Relaxed surfaces of Ta2FeNiGe2 (Pmn21)

Miller indices refer to the conventional cell with roughly a = 3.7 Å, b = 6.3 Å, c = 7.1 Å. A slab's termination, or an adsorbate's site, needn't be the most stable one. Unless it was free, the lattice is the bulk crystal's, which may come from another functional.

A (120) slab (8 Fe, 16 Ge, 8 Ni and 16 Ta atoms, net moment 0.5 μB), relaxed in RPBE with the first 24 atoms held:
48
Lattice="7.2314 0 0 0 9.9002 0 0 0 23.6394" pbc="T T F"
Ge 2.745 4.639 9.909
Ge 0.855 9.575 9.89
Ta 1.334 2.297 10.069
Ta 2.3 7.292 10.123
Fe 3.143 0.203 10.536
Ni 0.455 5.127 10.501
Ni 4.07 2.827 10.698
Fe 6.759 7.751 10.663
Ta 5.915 0.662 11.076
Ta 4.95 5.656 11.13
Ge 6.361 3.315 11.29
Ge 4.471 8.28 11.309
Ge 2.745 1.739 12.349
Ge 0.855 6.675 12.33
Ta 1.334 9.298 12.509
Ta 2.3 4.392 12.563
Ni 0.455 2.228 12.941
Fe 3.143 7.204 12.976
Fe 6.759 4.851 13.104
Ni 4.07 9.827 13.139
Ta 5.915 7.663 13.516
Ta 4.95 2.757 13.57
Ge 6.361 0.416 13.731
Ge 4.471 5.38 13.749
Ge 0.908 2.67 7.247
Ge 2.772 7.589 7.337
Ta 1.43 5.229 7.814
Ta 2.259 0.316 7.867
Fe 3.187 3.109 8.101
Ni 0.475 8.048 8.109
Fe 6.894 0.791 8.181
Ni 4.046 5.73 8.305
Ge 4.587 1.233 8.618
Ge 6.337 6.163 8.577
Ta 5.969 3.516 8.693
Ta 5.004 8.5 8.764
Ta 2.353 1.538 14.946
Ta 1.388 6.455 14.875
Ge 0.971 3.822 15.021
Ge 2.721 8.792 15.062
Ni 0.431 9.225 15.334
Fe 6.803 1.945 15.538
Fe 3.278 4.263 15.458
Ni 4.091 6.906 15.531
Ta 5.875 4.738 15.772
Ta 5.046 9.726 15.826
Ge 6.387 7.366 16.303
Ge 4.523 2.385 16.393

A (120) slab (8 Fe, 16 Ge, 8 Ni and 16 Ta atoms, net moment 0.2 μB), relaxed in RPBE with the first 24 atoms held:
48
Lattice="7.2314 0 0 0 9.9002 0 0 0 23.6394" pbc="T T F"
Ge 0.908 2.67 5.997
Ge 2.772 7.589 6.087
Ta 2.259 0.316 6.617
Ta 1.43 5.229 6.564
Fe 6.894 0.791 6.931
Fe 3.187 3.109 6.851
Ni 0.475 8.048 6.859
Ni 4.046 5.73 7.055
Ge 6.337 6.163 7.327
Ge 4.587 1.233 7.368
Ta 5.969 3.516 7.443
Ta 5.004 8.5 7.514
Ge 0.855 9.575 8.64
Ge 2.745 4.639 8.659
Ta 1.334 2.297 8.819
Ta 2.3 7.292 8.873
Fe 3.143 0.203 9.286
Ni 0.455 5.127 9.251
Ni 4.07 2.827 9.448
Fe 6.759 7.751 9.413
Ta 5.915 0.662 9.826
Ta 4.95 5.656 9.88
Ge 6.361 3.315 10.04
Ge 4.471 8.28 10.059
Ge 2.764 1.716 11.084
Ge 0.822 6.621 11.055
Ta 1.435 9.228 11.309
Ta 2.231 4.334 11.39
Ni 0.496 2.315 11.715
Fe 3.087 7.295 11.767
Ni 4.064 9.776 11.943
Fe 6.8 4.76 12.06
Ta 5.931 7.681 12.266
Ge 6.442 0.44 12.365
Ta 4.945 2.721 12.365
Ge 4.432 5.418 12.391
Ta 1.392 6.48 13.614
Ta 2.384 1.555 13.689
Ge 2.726 8.809 13.937
Ge 1.06 3.846 14.019
Ni 0.445 9.291 14.047
Fe 6.816 1.974 14.226
Fe 3.348 4.315 14.152
Ni 4.112 6.918 14.249
Ta 5.902 4.82 14.451
Ta 5.083 9.809 14.501
Ge 6.398 7.438 15.031
Ge 4.557 2.443 15.138

A (120) slab with H added as an adsorbate (8 Fe, 16 Ge, 1 H, 8 Ni and 16 Ta atoms, net moment 0.1 μB), relaxed in RPBE with the first 24 atoms held:
49
Lattice="7.2314 0 0 0 9.9002 0 0 0 23.6394" pbc="T T F"
Ge 0.908 2.67 5.997
Ge 2.772 7.589 6.087
Ta 2.259 0.316 6.617
Ta 1.43 5.229 6.564
Fe 6.894 0.791 6.931
Fe 3.187 3.109 6.851
Ni 0.475 8.048 6.859
Ni 4.046 5.73 7.055
Ge 6.337 6.163 7.327
Ge 4.587 1.233 7.368
Ta 5.969 3.516 7.443
Ta 5.004 8.5 7.514
Ge 0.855 9.575 8.64
Ge 2.745 4.639 8.659
Ta 1.334 2.297 8.819
Ta 2.3 7.292 8.873
Fe 3.143 0.203 9.286
Ni 0.455 5.127 9.251
Ni 4.07 2.827 9.448
Fe 6.759 7.751 9.413
Ta 5.915 0.662 9.826
Ta 4.95 5.656 9.88
Ge 6.361 3.315 10.04
Ge 4.471 8.28 10.059
Ge 2.764 1.72 11.084
Ge 0.818 6.628 11.065
Ta 1.436 9.231 11.31
Ta 2.238 4.342 11.368
Ni 0.496 2.312 11.716
Fe 3.098 7.285 11.76
Ni 4.068 9.779 11.934
Fe 6.788 4.762 12.043
Ta 5.913 7.674 12.28
Ge 6.442 0.434 12.362
Ta 4.943 2.725 12.372
Ge 4.427 5.41 12.402
Ta 1.402 6.437 13.626
Ta 2.411 1.532 13.695
Ge 1.059 3.791 13.931
Ge 2.733 8.795 13.897
Ni 0.448 9.275 14.042
Fe 6.823 1.937 14.244
Fe 3.351 4.305 14.209
Ni 4.119 6.909 14.294
Ta 5.939 4.805 14.43
Ta 5.086 9.797 14.497
H 2.896 5.887 14.933
Ge 6.426 7.42 15.039
Ge 4.573 2.427 15.147

A (120) slab with H added as an adsorbate (8 Fe, 16 Ge, 1 H, 8 Ni and 16 Ta atoms, net moment 0.1 μB), relaxed in RPBE with the first 24 atoms held:
49
Lattice="7.2314 0 0 0 9.9002 0 0 0 23.6394" pbc="T T F"
Ge 0.908 2.67 5.997
Ge 2.772 7.589 6.087
Ta 2.259 0.316 6.617
Ta 1.43 5.229 6.564
Fe 6.894 0.791 6.931
Fe 3.187 3.109 6.851
Ni 0.475 8.048 6.859
Ni 4.046 5.73 7.055
Ge 6.337 6.163 7.327
Ge 4.587 1.233 7.368
Ta 5.969 3.516 7.443
Ta 5.004 8.5 7.514
Ge 0.855 9.575 8.64
Ge 2.745 4.639 8.659
Ta 1.334 2.297 8.819
Ta 2.3 7.292 8.873
Fe 3.143 0.203 9.286
Ni 0.455 5.127 9.251
Ni 4.07 2.827 9.448
Fe 6.759 7.751 9.413
Ta 5.915 0.662 9.826
Ta 4.95 5.656 9.88
Ge 6.361 3.315 10.04
Ge 4.471 8.28 10.059
Ge 0.821 6.626 11.049
Ge 2.764 1.717 11.085
Ta 1.431 9.232 11.314
Ta 2.234 4.339 11.383
Ni 0.496 2.316 11.716
Fe 3.091 7.289 11.769
Ni 4.059 9.772 11.944
Fe 6.79 4.761 12.051
Ta 5.93 7.673 12.285
Ge 6.433 0.444 12.36
Ta 4.945 2.735 12.356
Ge 4.424 5.416 12.398
Ta 1.358 6.471 13.601
Ta 2.373 1.533 13.69
Ge 2.719 8.788 13.936
Ge 1.051 3.834 13.974
Ni 0.451 9.317 14.04
Fe 6.81 1.97 14.235
Fe 3.339 4.333 14.222
Ni 4.108 6.91 14.304
Ta 5.902 4.843 14.462
Ta 5.082 9.786 14.491
Ge 6.435 7.46 15.042
Ge 4.547 2.407 15.107
H 4.084 5.478 15.284

A (120) slab with N added as an adsorbate (8 Fe, 16 Ge, 1 N, 8 Ni and 16 Ta atoms, net moment 0.7 μB), relaxed in RPBE with the first 24 atoms held:
49
Lattice="7.2314 0 0 0 9.9002 0 0 0 23.6394" pbc="T T F"
Ge 0.908 2.67 5.997
Ge 2.772 7.589 6.087
Ta 2.259 0.316 6.617
Ta 1.43 5.229 6.564
Fe 6.894 0.791 6.931
Fe 3.187 3.109 6.851
Ni 0.475 8.048 6.859
Ni 4.046 5.73 7.055
Ge 6.337 6.163 7.327
Ge 4.587 1.233 7.368
Ta 5.969 3.516 7.443
Ta 5.004 8.5 7.514
Ge 0.855 9.575 8.64
Ge 2.745 4.639 8.659
Ta 1.334 2.297 8.819
Ta 2.3 7.292 8.873
Fe 3.143 0.203 9.286
Ni 0.455 5.127 9.251
Ni 4.07 2.827 9.448
Fe 6.759 7.751 9.413
Ta 5.915 0.662 9.826
Ta 4.95 5.656 9.88
Ge 6.361 3.315 10.04
Ge 4.471 8.28 10.059
Ge 2.759 1.725 11.08
Ge 0.828 6.632 11.102
Ta 1.434 9.231 11.294
Ta 2.24 4.356 11.354
Ni 0.493 2.305 11.712
Fe 3.114 7.271 11.757
Ni 4.081 9.792 11.911
Fe 6.789 4.783 12.048
Ta 5.887 7.667 12.281
Ge 6.457 0.417 12.369
Ta 4.96 2.692 12.356
Ge 4.422 5.382 12.406
Ta 2.436 1.511 13.692
Ta 1.394 6.423 13.793
Ge 2.77 8.798 13.807
Ge 1.065 3.723 13.857
Ni 0.465 9.232 14.05
Fe 6.824 1.897 14.267
Fe 3.364 4.366 14.294
Ta 5.987 4.767 14.397
Ni 4.096 6.864 14.362
Ta 5.106 9.782 14.512
Ge 4.572 2.417 15.142
N 2.67 5.811 15.13
Ge 6.381 7.418 15.074

A (120) slab with N added as an adsorbate (8 Fe, 16 Ge, 1 N, 8 Ni and 16 Ta atoms, net moment 0.1 μB), relaxed in RPBE with the first 24 atoms held:
49
Lattice="7.2314 0 0 0 9.9002 0 0 0 23.6394" pbc="T T F"
Ge 0.908 2.67 5.997
Ge 2.772 7.589 6.087
Ta 2.259 0.316 6.617
Ta 1.43 5.229 6.564
Fe 6.894 0.791 6.931
Fe 3.187 3.109 6.851
Ni 0.475 8.048 6.859
Ni 4.046 5.73 7.055
Ge 6.337 6.163 7.327
Ge 4.587 1.233 7.368
Ta 5.969 3.516 7.443
Ta 5.004 8.5 7.514
Ge 0.855 9.575 8.64
Ge 2.745 4.639 8.659
Ta 1.334 2.297 8.819
Ta 2.3 7.292 8.873
Fe 3.143 0.203 9.286
Ni 0.455 5.127 9.251
Ni 4.07 2.827 9.448
Fe 6.759 7.751 9.413
Ta 5.915 0.662 9.826
Ta 4.95 5.656 9.88
Ge 6.361 3.315 10.04
Ge 4.471 8.28 10.059
Ge 0.825 6.623 11.048
Ge 2.755 1.728 11.13
Ta 1.415 9.243 11.263
Ta 2.224 4.332 11.379
Ni 0.484 2.309 11.72
Fe 3.097 7.257 11.73
Ni 4.078 9.805 11.925
Fe 6.802 4.766 12.04
Ta 5.935 7.66 12.279
Ge 6.443 0.408 12.383
Ta 4.963 2.702 12.395
Ge 4.436 5.393 12.37
Ta 1.306 6.463 13.619
Ge 2.734 8.71 13.705
Ta 2.478 1.513 13.89
Ge 1.067 3.805 13.989
Fe 3.339 4.371 14.133
Ni 0.477 9.292 14.056
Fe 6.778 1.976 14.207
Ni 4.126 6.905 14.235
Ta 5.987 4.965 14.412
Ta 4.992 0.009 14.567
Ge 6.378 7.524 15.074
Ge 4.713 2.738 15.265
N 3.587 1.093 15.505
